Relaxed structures from a DFT study of these cases:
- a (111) superlattice of perovskite SrTiO3 and CaTiO3; 3 and 1 cation planes in turn, stress-free
- perovskite CaTiO3; stress-free

They can include metastable forms, forms that only their symmetry keeps from distorting, and reference structures, such as a clean host or a free molecule. Many lattices were held, and may come from another functional. Learned potentials proposed many of the starting structures, and made any amorphous part.

A crystal, started in the perovskite structure (2 Ca, 24 O, 6 Sr and 8 Ti atoms), loosely relaxed in PBEsol with the lattice free:
40
Lattice="3.8737 -3.877 0.0024 3.8768 3.8753 7.7654 -3.8733 -3.8813 7.7668" pbc="T T T"
Sr 3.848 -3.834 0.038
Ti 1.9 -1.896 1.976
O 3.908 -2.101 2.069
Sr 3.856 -3.853 3.914
Sr -0.026 -3.836 3.92
O 1.835 -2.087 3.853
O -1.749 -1.827 3.859
Sr 3.852 0.037 3.911
O 3.927 -1.82 5.633
O 1.819 -0.016 5.641
Ti 1.9 -5.775 5.861
O 2.099 -3.89 5.931
Ti 1.929 -1.883 5.871
Ti 5.79 -1.893 5.873
O 0.034 -2.103 5.951
O 3.913 1.657 6.026
O -1.749 -5.706 7.744
O -2.039 -2.089 7.735
O 2.198 -1.777 7.739
O 1.827 1.779 7.746
Sr -0.018 -3.855 7.796
Sr 3.852 -3.842 7.795
Ca 3.769 0.12 7.883
O 1.819 -3.895 9.526
O 0.053 -1.822 9.516
O 5.606 -0.031 9.519
O 3.895 2.075 9.527
Ti 1.929 -5.762 9.756
O -1.774 -3.892 9.813
Ti 1.916 -1.895 9.755
Ti 5.757 -1.908 9.753
O 2.203 -0.031 9.768
O 3.913 -2.222 9.911
O 1.827 -2.1 11.63
O -1.675 -1.779 11.621
Ca 3.769 -3.759 11.767
O 3.895 -1.804 13.412
O 1.733 -0.033 13.401
Ti 1.883 -1.91 13.635
O 2.203 -3.91 13.653

A crystal, started in the perovskite structure (2 Ca, 24 O, 6 Sr and 8 Ti atoms), relaxed in r2SCAN+rVV10 with the lattice free:
40
Lattice="3.884 -3.8829 0 3.8725 3.8714 7.7569 -3.884 -3.8829 7.7684" pbc="T T T"
Ti 1.973 -1.877 1.938
O 3.861 -2.051 2.004
O 1.803 -1.809 3.829
Sr 0.022 -3.826 3.872
Sr 3.903 -3.83 3.868
O 3.867 -1.786 5.641
O 2.043 -3.87 5.652
Ti 1.972 -5.76 5.822
Ti 1.985 -1.864 5.835
Ti 5.857 -1.876 5.823
O -0.023 -2.051 5.888
O 1.782 0.019 5.907
O 3.854 1.725 5.987
O 1.803 -5.692 7.713
O 2.054 -2.06 7.719
O 5.58 -1.711 7.706
Sr 0.022 -7.709 7.756
Sr 0.019 -3.83 7.753
Sr 3.903 -3.828 7.754
Ca 3.951 0.099 7.799
O 2.141 0.006 9.429
O -1.841 -3.87 9.536
O -0.017 -1.786 9.526
O 3.845 2.068 9.497
Ti 1.985 -5.747 9.719
Ti 1.973 -1.877 9.707
Ti 5.836 -1.897 9.686
O 1.782 -3.864 9.791
O 5.638 -0.003 9.762
O 3.854 -2.158 9.871
Sr 0.019 -3.828 11.638
O -1.83 -2.06 11.603
O 1.696 -1.711 11.59
O 2.025 1.794 11.581
Ca 3.951 -3.784 11.684
O 2.141 -3.877 13.313
O 3.845 -1.815 13.382
Ti 1.952 -1.897 13.57
O 1.754 -0.003 13.647
O 2.025 -2.089 15.465

A crystal, started in the perovskite structure (2 Ca, 24 O, 6 Sr and 8 Ti atoms), relaxed in LDA with the lattice free:
40
Lattice="3.8654 -3.8399 -0.0003 3.8487 3.8239 7.6275 -3.8537 -3.8276 7.6317" pbc="T T T"
Ti 1.94 -1.862 1.866
O 3.859 -1.905 1.971
O 1.92 -3.823 2.121
Sr 0.014 -3.786 3.784
Sr 3.866 -3.783 3.779
O 1.813 -1.675 3.784
O 2.02 1.67 3.794
O 1.941 -3.82 5.467
O 3.866 -1.898 5.562
Ti 1.946 -5.696 5.682
Ti 5.803 -1.854 5.691
Ti 1.955 -1.849 5.711
O 0 -1.899 5.787
O -1.939 -3.816 5.937
O 3.848 1.827 5.892
O 1.955 0.018 5.988
Sr 0.02 -7.62 7.6
O 1.819 -5.509 7.6
Sr 0.006 -3.777 7.595
Sr 3.877 -3.798 7.602
O 2.026 -2.164 7.609
O 5.554 -1.571 7.594
Ca 3.869 0.124 7.6
O 5.865 1.658 7.584
O 2.038 0.013 9.175
O -1.918 -3.814 9.283
O 3.838 1.926 9.34
O 0.007 -1.892 9.378
Ti 1.961 -5.682 9.527
Ti 5.783 -1.87 9.49
Ti 1.944 -1.848 9.507
O 3.854 -2.006 9.707
O 1.96 -3.816 9.803
Sr 0.017 -3.792 11.418
Ca 3.875 -3.71 11.416
O 1.695 -1.565 11.41
O 2.005 1.664 11.4
O 2.044 -3.821 12.99
O 3.844 -1.907 13.155
Ti 1.924 -1.863 13.306

A crystal, started in the perovskite structure (2 Ca, 24 O, 6 Sr and 8 Ti atoms), loosely relaxed in PBEsol with the lattice free:
40
Lattice="3.879 -3.8788 0 3.8746 3.8744 7.7519 -3.8786 -3.8783 7.7558" pbc="T T T"
O 3.865 -2.109 2.034
Ti 1.993 -1.91 1.969
O 1.791 -1.845 3.843
O 2.07 1.752 3.85
Sr 0.044 -3.858 3.899
Sr 0.043 0.019 3.897
O 2.055 -3.915 5.646
O 3.873 -1.833 5.632
Ti -1.885 -1.909 5.847
Ti 1.994 1.969 5.848
O -0.014 -2.109 5.912
Ti 2.007 -1.896 5.86
O 1.778 -0.029 5.927
O 3.861 1.665 6.015
O 1.792 -5.724 7.721
O 2.07 -2.126 7.728
O 5.567 -1.741 7.716
O 5.926 1.731 7.71
Sr -3.835 -3.858 7.777
Sr 0.043 -3.86 7.775
Sr 0.046 0.022 7.779
Ca 3.992 0.09 7.846
O 2.159 -0.041 9.42
O -1.824 -3.915 9.524
O -0.006 -1.833 9.51
O 3.854 2.024 9.49
Ti -1.872 -1.896 9.738
Ti 1.994 -1.909 9.726
Ti 1.974 1.95 9.706
O 1.778 -3.908 9.805
O 5.637 -0.048 9.783
O 3.862 -2.213 9.893
O 1.688 -1.741 11.594
O 2.048 1.731 11.588
Sr 0.047 -3.856 11.657
Ca 0.113 0.09 11.724
O 2.16 -3.919 13.298
O 3.854 -1.855 13.368
Ti 1.974 -1.929 13.584
O 1.758 -0.048 13.661
